Relaxed surfaces of BaBi2Rh8Ga6 (Immm)

Miller indices refer to the conventional cell with roughly a = 8.5 Å, b = 4.2 Å, c = 33.1 Å. A slab's termination, or an adsorbate's site, needn't be the most stable one. Unless it was free, the lattice is the bulk crystal's, which may come from another functional.

A (001) slab (2 Ba, 4 Bi, 12 Ga and 16 Rh atoms), relaxed in r2SCAN:
34
Lattice="4.2191 0 0 0 8.4402 0 0 0 30.9806" pbc="T T F"
Ba 0 0 8.185
Bi 2.11 2.406 9.194
Bi 2.11 6.034 9.194
Rh 2.11 0 10.879
Rh 0 2.12 10.992
Rh 0 6.32 10.992
Rh 2.11 4.22 11.145
Ga 0 0 12.312
Ga 0 4.22 12.448
Ga 2.11 2.052 12.455
Ga 2.11 6.388 12.455
Rh 2.11 0 13.986
Rh 0 2.095 13.994
Rh 2.11 4.22 14.021
Rh 0 6.346 13.994
Ga 0 0 15.49
Ga 2.11 2.108 15.49
Ga 0 4.22 15.49
Ga 2.11 6.332 15.49
Rh 2.11 0 16.995
Rh 0 2.095 16.986
Rh 2.11 4.22 16.96
Rh 0 6.346 16.986
Ga 2.11 2.052 18.526
Ga 0 4.22 18.533
Ga 2.11 6.388 18.526
Ga 0 0 18.668
Rh 2.11 4.22 19.836
Rh 0 2.12 19.988
Rh 0 6.32 19.988
Rh 2.11 0 20.101
Bi 2.11 2.406 21.786
Bi 2.11 6.034 21.786
Ba 0 0 22.796

A (011) slab (6 Ba, 12 Bi, 36 Ga and 48 Rh atoms), relaxed in r2SCAN with the first 34 atoms held:
102
Lattice="8.4402 0 0 -4.2201 17.2477 0 0 0 27.9646" pbc="T T F"
Bi -1.885 10.76 12.087
Bi 1.885 10.76 12.087
Rh 4.22 12.427 12.293
Rh 0 12.655 12.321
Ga -2.158 13.984 12.485
Ga 2.158 13.984 12.485
Rh 0 15.528 12.675
Rh 4.22 15.494 12.671
Ga -2.112 16.99 12.855
Ga 2.112 16.99 12.855
Rh 0 1.238 13.039
Rh 4.22 1.204 13.035
Ga 2.063 2.748 13.226
Ga 6.378 2.748 13.226
Rh 4.22 4.076 13.389
Rh 0 4.304 13.417
Bi 2.335 5.971 13.623
Bi 6.105 5.971 13.623
Ba 4.22 9.198 14.02
Rh -2.104 12.279 14.4
Rh 2.104 12.279 14.4
Ga 4.22 13.583 14.561
Ga 0 13.696 14.575
Rh -2.122 15.249 14.766
Rh 2.122 15.249 14.766
Ga 0 16.732 14.949
Ga 4.22 16.732 14.949
Rh 2.098 0.967 15.132
Rh 6.342 0.967 15.132
Ga 4.22 2.52 15.323
Ga 0 2.633 15.337
Rh 2.116 3.936 15.497
Rh 6.324 3.936 15.497
Ba 0 7.017 15.877
Bi -2.057 11.845 7.502
Bi 2.057 11.845 7.502
Ga -2.138 14.729 8.136
Ga 2.138 14.729 8.136
Rh 0 13.303 8.233
Rh 4.22 13.262 8.213
Ga 2.117 0.302 8.517
Ga 6.323 0.302 8.517
Rh 0 16.05 8.629
Rh 4.22 16.075 8.648
Ga 2.055 3.179 8.843
Ga 6.385 3.179 8.843
Rh 0 1.703 8.998
Rh 4.22 1.678 8.977
Rh 4.22 4.439 9.181
Bi 2.292 6.296 9.238
Bi 6.148 6.296 9.238
Rh 0 4.637 9.265
Ba 4.22 9.869 9.512
Rh -2.096 12.802 10.205
Rh 2.096 12.802 10.205
Ga 0 14.247 10.439
Ga 4.22 14.157 10.447
Rh -2.119 15.776 10.637
Rh 2.119 15.776 10.637
Ga 0 0.012 10.802
Ga 4.22 0.005 10.781
Rh 2.104 1.482 11.005
Rh 6.336 1.482 11.005
Ga 4.22 3.015 11.141
Ga 0 3.11 11.164
Rh 2.129 4.448 11.318
Rh 6.311 4.448 11.318
Ba 0 7.454 11.414
Bi -1.93 10.238 16.354
Bi 1.93 10.238 16.354
Rh 4.22 11.918 16.478
Rh 0 12.117 16.504
Ga -2.149 13.534 16.645
Ga 2.149 13.534 16.645
Rh 0 15.009 16.801
Rh 4.22 14.989 16.793
Ga -2.104 16.463 17.04
Ga 2.104 16.463 17.04
Rh 0 0.703 17.157
Rh 4.22 0.693 17.16
Ga 2.073 2.161 17.365
Ga 6.367 2.161 17.365
Rh 4.22 3.574 17.587
Rh 0 3.747 17.614
Bi 2.288 5.431 17.928
Bi 6.152 5.431 17.928
Rh -2.096 11.958 18.461
Rh 2.096 11.958 18.461
Ga 4.22 13.211 18.901
Ga 0 13.258 18.901
Rh -2.121 14.783 18.863
Rh 2.121 14.783 18.863
Ba 4.22 9.799 19.071
Rh 2.106 0.386 19.211
Rh 6.334 0.386 19.211
Ga 0 16.175 19.294
Ga 4.22 16.175 19.307
Rh 2.122 3.212 19.524
Rh 6.319 3.212 19.524
Ga 0 1.854 19.622
Ga 4.22 1.854 19.629
Ba 0 4.915 20.736

A (101) slab (4 Ba, 8 Bi, 24 Ga and 32 Rh atoms), relaxed in r2SCAN with the first 36 atoms held:
68
Lattice="4.2191 0 0 2.1096 17.6308 0 0 0 32.9074" pbc="T T F"
Bi 2.11 6.653 12.435
Ga 2.11 14.55 12.429
Rh 4.219 4.862 12.651
Rh 4.219 13.168 12.77
Ga 2.11 3.434 12.947
Rh 4.219 1.953 13.349
Ba 2.11 10.261 13.487
Ga 2.11 0.505 13.716
Rh 2.11 16.682 14.064
Ga 4.219 15.184 14.397
Rh 2.11 5.25 14.722
Rh 2.11 13.782 14.798
Ga 4.219 3.98 15.035
Rh 2.11 2.441 15.415
Bi 4.219 12.096 15.44
Ga 4.219 1.01 15.767
Bi 2.11 7.555 16.095
Rh 4.219 17.21 16.12
Ga 2.11 15.671 16.499
Rh 4.219 5.869 16.736
Rh 4.219 14.401 16.813
Ga 2.11 4.467 17.137
Rh 4.219 2.969 17.47
Ga 2.11 1.516 17.818
Ba 4.219 9.39 18.048
Rh 4.219 0.068 18.185
Ga 4.219 16.217 18.587
Rh 2.11 6.483 18.764
Rh 2.11 14.789 18.884
Ga 4.219 5.101 19.105
Bi 4.219 12.998 19.1
Rh 2.11 3.484 19.504
Ga 4.219 2.02 19.865
Rh 2.11 0.557 20.225
Bi 2.11 8.673 20.63
Ga 2.11 16.571 20.624
Bi 2.11 5.096 7.787
Rh 4.219 3.626 8.647
Ga 2.11 2.223 8.777
Rh 4.219 0.887 9.435
Ga 4.219 17.036 9.498
Ba 4.219 7.075 9.688
Rh 2.11 15.669 10.134
Ga 4.219 14.175 10.205
Rh 2.11 4.413 10.593
Rh 2.11 12.831 10.728
Bi 4.219 11.095 10.761
Ga 4.219 3 10.965
Rh 2.11 1.439 11.369
Ga 2.11 17.595 11.697
Rh 4.219 16.155 12.084
Rh 4.219 6.912 20.82
Rh 4.219 15.172 20.965
Ga 2.11 5.432 21.139
Rh 4.219 3.972 21.473
Ba 2.11 12.363 21.742
Ga 2.11 2.532 21.889
Rh 4.219 1.058 22.192
Ga 4.219 17.233 22.572
Rh 2.11 7.152 22.809
Rh 2.11 15.785 22.998
Ga 4.219 5.993 23.347
Rh 2.11 4.422 23.488
Bi 4.219 14.169 23.732
Ga 4.219 3.074 24.037
Rh 2.11 1.628 24.176
Ga 4.219 0.182 24.791
Rh 4.219 16.553 24.865

A (215) slab (8 Ba, 16 Bi, 48 Ga and 64 Rh atoms), relaxed in r2SCAN with the first 50 atoms held:
136
Lattice="11.9349 0 0 1.4901 18.6728 0 0 0 26.9052" pbc="T T F"
Rh 2.983 15.534 11.496
Rh 5.975 15.512 11.496
Rh 8.95 15.503 11.483
Rh 11.926 15.519 11.48
Ga 2.984 1.612 11.939
Ga 11.902 1.598 11.896
Ga 6.002 1.571 11.958
Ga 8.952 1.716 11.985
Ga 7.459 13.381 12.185
Ga 1.492 13.485 12.231
Ga 10.409 13.526 12.212
Ga 4.509 13.499 12.273
Rh 2.983 18.236 12.673
Rh 5.975 18.251 12.69
Rh 8.95 18.267 12.687
Rh 11.926 18.258 12.674
Rh 5.967 11.479 12.984
Rh 2.979 11.582 13.024
Rh 8.955 11.579 13.032
Bi 5.809 4.626 13.078
Rh 11.935 11.69 13.076
Ba 4.476 8.139 13.156
Bi 12.095 4.498 13.371
Bi 1.333 9.407 13.535
Ga 1.492 16.289 13.453
Ga 4.477 16.288 13.454
Ga 7.459 16.289 13.453
Ga 10.441 16.29 13.451
Ba 8.952 5.766 13.749
Rh 1.493 2.216 13.829
Bi 7.619 9.28 13.827
Rh 4.472 2.326 13.873
Rh 10.448 2.323 13.881
Rh 7.46 2.426 13.921
Rh 2.992 14.32 14.231
Rh 5.967 14.311 14.218
Rh 8.943 14.327 14.216
Rh 11.935 14.343 14.232
Ga 8.919 0.406 14.632
Ga 3.019 0.379 14.693
Ga 11.936 0.42 14.674
Ga 5.969 0.525 14.72
Ga 4.476 12.189 14.921
Ga 7.426 12.334 14.947
Ga 1.526 12.307 15.009
Ga 10.443 12.293 14.966
Rh 11.935 17.044 15.409
Rh 2.992 17.059 15.425
Rh 5.967 17.075 15.422
Rh 8.943 17.066 15.409
Ba 2.579 5.079 6.492
Bi 5.985 6.711 8.04
Ga 7.479 18.435 8.148
Ga 13.402 18.512 8.172
Rh 7.416 4.536 8.516
Rh 10.429 4.643 8.684
Rh 1.543 4.652 8.749
Rh 4.495 4.651 8.664
Bi 1.454 11.144 8.909
Rh 5.981 16.593 8.914
Rh 8.958 16.597 8.909
Rh 2.978 16.67 8.895
Rh 11.901 16.673 8.893
Ga 3.012 2.609 9.108
Ga 5.957 2.716 9.143
Ga 8.982 2.677 9.131
Ga 11.911 2.811 9.264
Ga 10.471 14.644 9.349
Ga 1.468 14.75 9.303
Ga 7.466 14.62 9.372
Ga 4.441 14.676 9.368
Rh 1.48 0.842 9.945
Rh 4.502 0.759 9.933
Rh 7.462 0.82 9.951
Rh 10.44 0.855 9.968
Ba 7.46 9.914 9.971
Bi 8.683 5.862 10.349
Rh 9.02 12.838 10.298
Rh 2.94 12.918 10.273
Rh 5.882 12.866 10.314
Rh 11.955 12.887 10.285
Ba 11.962 6.97 10.43
Bi 3.236 5.765 10.736
Bi 4.239 10.609 10.734
Ga 1.484 17.473 10.742
Ga 4.474 17.539 10.653
Ga 7.469 17.46 10.747
Ga 10.432 17.557 10.662
Bi 10.668 10.554 10.905
Rh 4.467 3.391 11.133
Rh 7.441 3.523 11.17
Rh 1.521 3.554 11.214
Rh 10.462 3.662 11.262
Rh 2.959 10.246 15.645
Rh 5.981 10.374 15.733
Rh 11.906 10.355 15.687
Rh 8.967 10.508 15.768
Bi 2.779 3.346 15.985
Bi 9.175 3.298 16.154
Bi 10.188 8.129 16.193
Ga 1.496 15.019 16.249
Ga 7.444 15.043 16.245
Ga 4.493 15.099 16.161
Ga 10.432 15.113 16.161
Ba 1.453 6.869 16.347
Rh 1.492 1.002 16.624
Rh 7.559 1.031 16.591
Rh 10.468 0.983 16.629
Rh 4.392 1.053 16.61
Bi 4.736 8.038 16.59
Rh 3.024 13.058 16.93
Rh 5.953 13.062 16.948
Ba 5.969 3.963 16.975
Rh 8.944 13.133 16.964
Rh 11.91 13.069 16.961
Ga 1.509 17.855 17.544
Ga 7.453 17.983 17.492
Ga 4.457 17.888 17.618
Ga 10.468 17.876 17.598
Ga 1.508 11.177 17.654
Ga 4.425 11.164 17.752
Ga 7.487 11.222 17.779
Ga 10.421 11.235 17.792
Bi 11.981 2.77 17.945
Rh 2.986 15.902 18.009
Rh 11.949 15.909 18.005
Rh 5.991 15.961 18.011
Rh 8.916 15.973 18.001
Rh 11.951 9.239 18.121
Rh 2.897 9.243 18.183
Rh 8.921 9.24 18.242
Rh 6.039 9.384 18.387
Ga 4.509 14.101 18.743
Ga 10.409 14.134 18.756
Bi 7.425 7.183 18.915
Ba 10.871 8.652 20.356

A (100) slab (6 Ba, 12 Bi, 36 Ga and 48 Rh atoms), relaxed in r2SCAN:
102
Lattice="4.2191 0 0 0 34.2365 0 0 0 28.911" pbc="T T F"
Bi 0 11.226 7.669
Bi 0 23.011 7.669
Ga 0 14.249 7.966
Ga 0 17.118 8.012
Ga 0 19.987 7.966
Rh 2.11 12.845 8.17
Rh 2.11 21.392 8.17
Rh 2.11 15.675 8.323
Rh 2.11 18.562 8.323
Ba 2.11 9.734 9.94
Ba 2.11 24.503 9.94
Ga 0 2.992 10.132
Ga 0 31.245 10.132
Ga 0 0 10.178
Rh 0 12.573 10.233
Rh 0 21.664 10.233
Ga 2.11 14.014 10.287
Rh 0 15.626 10.328
Ga 2.11 17.118 10.316
Rh 0 18.61 10.328
Ga 2.11 20.222 10.287
Rh 2.11 1.439 10.381
Rh 2.11 4.241 10.354
Rh 2.11 29.995 10.354
Rh 2.11 32.797 10.381
Bi 2.11 6.297 12.026
Bi 2.11 27.94 12.026
Rh 0 4.542 12.33
Ga 0 14.074 12.318
Ga 0 20.163 12.318
Rh 0 29.694 12.33
Ga 2.11 0 12.384
Rh 0 1.517 12.435
Ga 2.11 3.025 12.424
Rh 2.11 12.606 12.351
Rh 2.11 15.609 12.39
Ga 0 17.118 12.372
Rh 2.11 18.627 12.39
Rh 2.11 21.631 12.351
Ga 2.11 31.212 12.424
Rh 0 32.72 12.435
Bi 0 10.825 12.476
Bi 0 23.411 12.476
Ga 0 0 14.456
Rh 2.11 1.513 14.456
Ga 0 3.238 14.456
Rh 2.11 4.661 14.456
Ba 0 7.562 14.456
Rh 0 12.675 14.456
Ga 2.11 14.004 14.456
Rh 0 15.617 14.456
Ga 2.11 17.118 14.456
Rh 0 18.62 14.456
Ga 2.11 20.233 14.456
Rh 0 21.562 14.456
Ba 0 26.674 14.456
Rh 2.11 29.576 14.456
Ga 0 30.998 14.456
Rh 2.11 32.723 14.456
Bi 0 10.825 16.435
Bi 0 23.411 16.435
Ga 2.11 0 16.527
Rh 0 1.517 16.476
Ga 2.11 3.025 16.487
Rh 2.11 15.609 16.521
Ga 0 17.118 16.539
Rh 2.11 18.627 16.521
Ga 2.11 31.212 16.487
Rh 0 32.72 16.476
Rh 0 4.542 16.581
Rh 2.11 12.606 16.56
Ga 0 14.074 16.593
Ga 0 20.163 16.593
Rh 2.11 21.631 16.56
Rh 0 29.694 16.581
Bi 2.11 6.297 16.885
Bi 2.11 27.94 16.885
Rh 2.11 1.439 18.53
Rh 2.11 32.797 18.53
Rh 2.11 4.241 18.557
Ga 2.11 14.014 18.624
Rh 0 15.626 18.583
Ga 2.11 17.118 18.595
Rh 0 18.61 18.583
Ga 2.11 20.222 18.624
Rh 2.11 29.995 18.557
Ga 0 0 18.733
Rh 0 12.573 18.678
Rh 0 21.664 18.678
Ga 0 2.992 18.779
Ga 0 31.245 18.779
Ba 2.11 9.734 18.971
Ba 2.11 24.503 18.971
Rh 2.11 15.675 20.588
Rh 2.11 18.562 20.588
Rh 2.11 12.845 20.741
Rh 2.11 21.392 20.741
Ga 0 14.249 20.945
Ga 0 17.118 20.899
Ga 0 19.987 20.945
Bi 0 11.226 21.242
Bi 0 23.011 21.242

A (010) slab (10 Ba, 20 Bi, 60 Ga and 80 Rh atoms), relaxed in r2SCAN:
170
Lattice="8.4402 0 0 0 34.2365 0 0 0 24.2382" pbc="T T F"
Ba 0 6.28 7.067
Ba 0 27.956 7.067
Bi 2.019 11.19 7.575
Bi 6.421 11.19 7.575
Bi 2.019 23.046 7.575
Bi 6.421 23.046 7.575
Ga 0 0 7.739
Ga 2.143 14.24 7.718
Ga 6.297 14.24 7.718
Ga 2.105 17.118 7.743
Ga 6.335 17.118 7.743
Ga 2.143 19.996 7.718
Ga 6.297 19.996 7.718
Ga 4.22 0 7.775
Ga 0 2.988 7.773
Ga 4.22 2.957 7.784
Ga 0 31.248 7.773
Ga 4.22 31.28 7.784
Rh 2.102 1.442 8.006
Rh 6.338 1.442 8.006
Rh 4.22 12.782 7.964
Rh 0 12.868 7.975
Rh 0 15.664 8.036
Rh 0 18.573 8.036
Rh 0 21.368 7.975
Rh 4.22 21.455 7.964
Rh 2.102 32.794 8.006
Rh 6.338 32.794 8.006
Rh 2.122 4.287 8.051
Rh 6.318 4.287 8.051
Rh 4.22 15.665 8.052
Rh 4.22 18.572 8.052
Rh 2.122 29.95 8.051
Rh 6.318 29.95 8.051
Ba 4.22 9.587 9.707
Ba 4.22 24.65 9.707
Bi 2.269 6.278 9.912
Bi 6.171 6.278 9.912
Bi 2.269 27.958 9.912
Bi 6.171 27.958 9.912
Ga 2.117 0 10.013
Ga 6.323 0 10.013
Rh 4.22 4.414 9.997
Rh 0 4.586 10
Rh 2.101 12.648 10.002
Rh 6.34 12.648 10.002
Ga 0 17.118 10.026
Ga 4.22 17.118 10.046
Rh 2.101 21.588 10.002
Rh 6.34 21.588 10.002
Rh 0 29.65 10
Rh 4.22 29.822 9.997
Rh 0 1.498 10.069
Rh 4.22 1.489 10.076
Ga 2.076 2.972 10.069
Ga 6.364 2.972 10.069
Ga 4.22 14.013 10.051
Ga 0 14.084 10.055
Rh 2.115 15.636 10.058
Rh 6.326 15.636 10.058
Rh 2.115 18.601 10.058
Rh 6.326 18.601 10.058
Ga 0 20.153 10.055
Ga 4.22 20.224 10.051
Ga 2.076 31.265 10.069
Ga 6.364 31.265 10.069
Rh 0 32.738 10.069
Rh 4.22 32.747 10.076
Ga 0 0 12.119
Ga 4.22 0 12.119
Rh 2.1 1.478 12.119
Rh 6.34 1.478 12.119
Ga 4.22 3.135 12.119
Ga 0 3.188 12.119
Rh 2.102 4.543 12.119
Rh 6.338 4.543 12.119
Ba 0 7.63 12.119
Bi 1.978 10.873 12.119
Bi 6.463 10.873 12.119
Rh 4.22 12.547 12.119
Rh 0 12.7 12.119
Ga 2.141 14.104 12.119
Ga 6.299 14.104 12.119
Rh 0 15.635 12.119
Rh 4.22 15.606 12.119
Ga 2.107 17.118 12.119
Ga 6.333 17.118 12.119
Rh 0 18.601 12.119
Rh 4.22 18.631 12.119
Ga 2.141 20.132 12.119
Ga 6.299 20.132 12.119
Rh 0 21.537 12.119
Rh 4.22 21.689 12.119
Bi 1.978 23.363 12.119
Bi 6.463 23.363 12.119
Ba 0 26.606 12.119
Rh 2.102 29.694 12.119
Rh 6.338 29.694 12.119
Ga 0 31.048 12.119
Ga 4.22 31.102 12.119
Rh 2.1 32.758 12.119
Rh 6.34 32.758 12.119
Ga 2.117 0 14.225
Ga 6.323 0 14.225
Rh 0 1.498 14.17
Rh 4.22 1.489 14.162
Ga 2.076 2.972 14.169
Ga 6.364 2.972 14.169
Rh 4.22 4.414 14.242
Rh 0 4.586 14.238
Rh 2.101 12.648 14.236
Rh 6.34 12.648 14.236
Ga 4.22 14.013 14.187
Ga 0 14.084 14.184
Rh 2.115 15.636 14.18
Rh 6.326 15.636 14.18
Ga 0 17.118 14.213
Ga 4.22 17.118 14.192
Rh 2.115 18.601 14.18
Rh 6.326 18.601 14.18
Ga 0 20.153 14.184
Ga 4.22 20.224 14.187
Rh 2.101 21.588 14.236
Rh 6.34 21.588 14.236
Rh 0 29.65 14.238
Rh 4.22 29.822 14.242
Ga 2.076 31.265 14.169
Ga 6.364 31.265 14.169
Rh 0 32.738 14.17
Rh 4.22 32.747 14.162
Bi 2.269 6.278 14.327
Bi 6.171 6.278 14.327
Bi 2.269 27.958 14.327
Bi 6.171 27.958 14.327
Ba 4.22 9.587 14.531
Ba 4.22 24.65 14.531
Rh 2.102 1.442 16.232
Rh 6.338 1.442 16.232
Rh 2.122 4.287 16.187
Rh 6.318 4.287 16.187
Rh 0 15.664 16.202
Rh 4.22 15.665 16.186
Rh 0 18.573 16.202
Rh 4.22 18.572 16.186
Rh 2.122 29.95 16.187
Rh 6.318 29.95 16.187
Rh 2.102 32.794 16.232
Rh 6.338 32.794 16.232
Rh 4.22 12.782 16.274
Rh 0 12.868 16.264
Rh 0 21.368 16.264
Rh 4.22 21.455 16.274
Ga 0 0 16.499
Ga 4.22 0 16.463
Ga 0 2.988 16.466
Ga 4.22 2.957 16.455
Ga 2.143 14.24 16.52
Ga 6.297 14.24 16.52
Ga 2.105 17.118 16.495
Ga 6.335 17.118 16.495
Ga 2.143 19.996 16.52
Ga 6.297 19.996 16.52
Ga 0 31.248 16.466
Ga 4.22 31.28 16.455
Bi 2.019 11.19 16.663
Bi 6.421 11.19 16.663
Bi 2.019 23.046 16.663
Bi 6.421 23.046 16.663
Ba 0 6.28 17.171
Ba 0 27.956 17.171

A (103) slab (4 Ba, 8 Bi, 24 Ga and 32 Rh atoms), relaxed in r2SCAN with the first 46 atoms held:
68
Lattice="4.2191 0 0 2.1096 21.2913 0 0 0 34.1855" pbc="T T F"
Rh 2.11 21.137 12.544
Rh 4.219 17.484 12.614
Rh 2.11 13.824 12.711
Ga 4.219 19.934 13.367
Ga 2.11 16.272 13.51
Ga 4.219 12.611 13.652
Rh 2.11 1.002 14.306
Rh 2.11 18.721 14.308
Rh 4.219 15.061 14.406
Rh 2.11 11.408 14.476
Bi 2.11 3.658 14.686
Ga 2.11 21.241 15.084
Ga 4.219 17.526 15.204
Bi 4.219 9.838 15.364
Ga 2.11 13.722 15.396
Ba 4.219 6.103 15.782
Rh 4.219 2.348 15.927
Rh 4.219 19.966 16.027
Rh 2.11 16.319 16.085
Rh 4.219 12.577 16.243
Ga 2.11 1.209 16.836
Ga 2.11 18.782 16.903
Ga 4.219 15.064 16.969
Rh 2.11 3.696 17.562
Rh 2.11 21.245 17.721
Rh 4.219 17.597 17.779
Rh 2.11 13.924 17.879
Ba 2.11 10.17 18.023
Ga 4.219 2.551 18.409
Bi 2.11 6.435 18.441
Ga 4.219 20.038 18.601
Ga 2.11 16.323 18.722
Bi 4.219 12.615 19.12
Rh 4.219 4.865 19.33
Rh 2.11 1.212 19.399
Rh 4.219 15.271 19.5
Rh 2.11 18.843 19.497
Ga 2.11 3.662 20.153
Ga 0 0 20.296
Ga 4.219 17.63 20.438
Rh 4.219 2.449 21.094
Rh 2.11 6.02 21.092
Rh 4.219 20.079 21.192
Rh 2.11 16.426 21.262
Ga 4.219 4.969 21.87
Ga 2.11 1.253 21.99
Bi 4.219 19.321 7.877
Ba 4.219 0.479 9.033
Rh 2.11 18.398 9.309
Ga 4.219 17.16 9.946
Rh 4.219 19.886 10.79
Rh 2.11 16.213 11.075
Bi 2.11 1.374 11.619
Ga 4.219 14.87 11.674
Ga 2.11 18.769 11.692
Bi 4.219 14.837 22.136
Ga 2.11 18.746 22.23
Rh 2.11 3.657 22.698
Rh 4.219 0.015 22.82
Rh 4.219 17.606 23.054
Ga 4.219 20.13 23.74
Ga 4.219 2.622 23.754
Rh 2.11 1.355 24.429
Ba 2.11 15.555 24.698
Rh 2.11 18.978 24.721
Ga 4.219 0.28 25.558
Bi 4.219 17.812 26.077
Rh 4.219 20.439 26.113

A (013) slab (6 Ba, 12 Bi, 36 Ga and 48 Rh atoms), relaxed in r2SCAN with the first 51 atoms held:
102
Lattice="8.4402 0 0 -4.2201 18.2506 0 0 0 30.5018" pbc="T T F"
Bi 2.335 8.082 12.253
Bi 6.105 8.082 12.253
Rh 4.22 14.671 12.44
Rh 0 14.886 12.519
Rh 2.098 2.864 12.573
Rh 6.342 2.864 12.573
Ga -2.158 16.141 12.984
Ga 2.158 16.141 12.984
Ga 4.22 4.332 13.116
Ga 0 4.439 13.155
Ba 4.22 11.131 13.38
Rh 0 17.6 13.523
Rh 4.22 17.568 13.511
Rh 2.116 5.671 13.611
Rh 6.324 5.671 13.611
Ga 2.108 0.732 14.034
Ga 6.332 0.732 14.034
Rh 4.22 2.113 14.545
Rh -2.104 14.043 14.457
Rh 2.104 14.043 14.457
Rh 0 2.145 14.556
Ba 0 8.582 14.687
Ga 4.22 15.275 14.912
Ga 0 15.382 14.952
Ga 2.063 3.572 15.084
Ga 6.378 3.572 15.084
Rh 4.22 4.828 15.548
Rh -2.122 16.849 15.494
Rh 2.122 16.849 15.494
Rh 0 5.043 15.628
Bi -1.885 11.632 15.815
Bi 1.885 11.632 15.815
Ga 0 0 16.012
Ga 4.22 0 16.012
Bi 2.335 6.619 16.21
Bi 6.105 6.619 16.21
Rh 4.22 13.208 16.397
Rh 2.098 1.401 16.53
Rh 6.342 1.401 16.53
Rh 0 13.423 16.477
Ga -2.158 14.678 16.941
Ga 2.158 14.678 16.941
Ga 4.22 2.869 17.073
Ga 0 2.976 17.113
Ba 4.22 9.668 17.338
Rh 0 16.137 17.48
Rh 4.22 16.105 17.468
Rh 2.116 4.208 17.568
Rh 6.324 4.208 17.568
Ga -2.112 17.519 17.991
Ga 2.112 17.519 17.991
Bi -2.05 15.419 7.525
Bi 2.05 15.419 7.525
Rh 4.22 16.549 8.642
Rh 0 16.549 8.706
Ga -2.138 17.966 8.928
Ga 2.138 17.966 8.928
Ba 4.22 13.253 9.238
Rh 0 0.899 9.745
Rh 4.22 0.864 9.72
Ga 2.119 2.347 9.946
Ga 6.321 2.347 9.946
Rh -2.087 15.572 10.465
Rh 2.087 15.572 10.465
Rh 0 3.622 10.734
Rh 4.22 3.595 10.708
Ga 2.053 5.102 10.97
Ga 6.387 5.102 10.97
Ga 4.22 16.801 11.039
Ga 0 16.906 11.074
Rh 2.095 0.081 11.597
Rh 6.345 0.081 11.597
Rh 4.22 6.261 11.601
Rh 0 6.45 11.742
Bi -1.897 13.148 11.801
Bi 1.897 13.148 11.801
Ga 0 1.504 12.102
Ga 4.22 1.501 12.078
Rh -2.102 12.702 18.3
Rh 2.102 12.702 18.3
Rh 0 0.674 18.44
Rh 4.22 0.658 18.441
Ba 0 6.798 18.712
Ga 2.069 2.039 18.979
Ga 6.371 2.039 18.979
Ga 4.22 13.806 18.988
Ga 0 13.879 19.036
Rh -2.119 15.404 19.369
Rh 2.119 15.404 19.369
Rh 4.22 3.329 19.524
Rh 0 3.513 19.605
Ga 0 16.681 20.095
Ga 4.22 16.679 20.102
Bi 2.325 5.043 20.336
Bi 6.115 5.043 20.336
Rh -2.116 18.115 20.371
Rh 2.116 18.115 20.371
Ga 0 1.173 21.127
Ga 4.22 1.182 21.119
Rh 2.116 2.517 21.331
Rh 6.324 2.517 21.331
Ba 0 3.885 22.922

A (011) slab (6 Ba, 12 Bi, 36 Ga and 48 Rh atoms), relaxed in r2SCAN with the first 34 atoms held:
102
Lattice="8.4402 0 0 -4.2201 17.2477 0 0 0 27.9826" pbc="T T F"
Rh -2.104 12.279 12.087
Rh 2.104 12.279 12.087
Ga 4.22 13.583 12.248
Ga 0 13.696 12.262
Rh -2.122 15.249 12.453
Rh 2.122 15.249 12.453
Ga 0 16.732 12.636
Ga 4.22 16.732 12.636
Rh 2.098 0.967 12.819
Rh 6.342 0.967 12.819
Ga 4.22 2.52 13.01
Ga 0 2.633 13.024
Rh 2.116 3.936 13.185
Rh 6.324 3.936 13.185
Ba 0 7.017 13.564
Bi -1.885 10.244 13.962
Bi 1.885 10.244 13.962
Rh 4.22 11.911 14.168
Rh 0 12.139 14.196
Ga -2.158 13.468 14.359
Ga 2.158 13.468 14.359
Rh 0 15.012 14.55
Rh 4.22 14.978 14.545
Ga -2.112 16.474 14.73
Ga 2.112 16.474 14.73
Rh 0 0.722 14.914
Rh 4.22 0.688 14.91
Ga 2.063 2.232 15.1
Ga 6.378 2.232 15.1
Rh 4.22 3.56 15.264
Rh 0 3.788 15.292
Bi 2.335 5.455 15.497
Bi 6.105 5.455 15.497
Ba 4.22 8.682 15.895
Ga 0 14.313 7.966
Ga 4.22 14.261 7.971
Rh -2.103 13.014 8.062
Rh 2.103 13.014 8.062
Ga 0 0.035 8.331
Ga 4.22 0.035 8.335
Rh -2.116 15.826 8.377
Rh 2.116 15.826 8.377
Ba 0 6.419 8.455
Rh 2.099 1.45 8.722
Rh 6.341 1.45 8.722
Ga 0 3.022 8.697
Ga 4.22 2.975 8.685
Rh 2.126 4.267 9.128
Rh 6.314 4.267 9.128
Bi -1.963 10.838 9.625
Bi 1.963 10.838 9.625
Rh 4.22 12.484 9.992
Rh 0 12.649 10.005
Ga -2.147 14.055 10.215
Ga 2.147 14.055 10.215
Rh 0 15.539 10.42
Rh 4.22 15.532 10.421
Ga -2.106 17.009 10.547
Ga 2.106 17.009 10.547
Rh 0 1.238 10.795
Rh 4.22 1.215 10.783
Ga 2.073 2.691 10.944
Ga 6.367 2.691 10.944
Rh 4.22 4.11 11.087
Rh 0 4.302 11.107
Bi 2.28 5.984 11.231
Bi 6.16 5.984 11.231
Ba 4.22 9.196 11.543
Rh -2.098 11.759 16.268
Rh 2.098 11.759 16.268
Ga 4.22 13.096 16.415
Ga 0 13.175 16.452
Rh -2.114 14.731 16.579
Rh 2.114 14.731 16.579
Ga 0 16.2 16.804
Ga 4.22 16.199 16.786
Rh 2.105 0.444 16.942
Rh 6.335 0.444 16.942
Ga 4.22 1.978 17.189
Ga 0 2.053 17.168
Rh 2.121 3.404 17.363
Rh 6.319 3.404 17.363
Ba 0 6.483 17.994
Bi -2.026 9.857 18.342
Bi 2.026 9.857 18.342
Rh 4.22 11.551 18.317
Rh 0 11.664 18.368
Rh 0 14.495 18.604
Rh 4.22 14.478 18.576
Ga -2.139 13.006 18.727
Ga 2.139 13.006 18.727
Rh 0 0.134 18.938
Rh 4.22 0.14 18.956
Ga -2.107 15.905 19.047
Ga 2.107 15.905 19.047
Rh 4.22 2.932 19.412
Rh 0 2.989 19.403
Ga 2.085 1.525 19.452
Ga 6.355 1.525 19.452
Bi 2.156 4.606 19.892
Bi 6.284 4.606 19.892
Ba 4.22 7.48 20.059
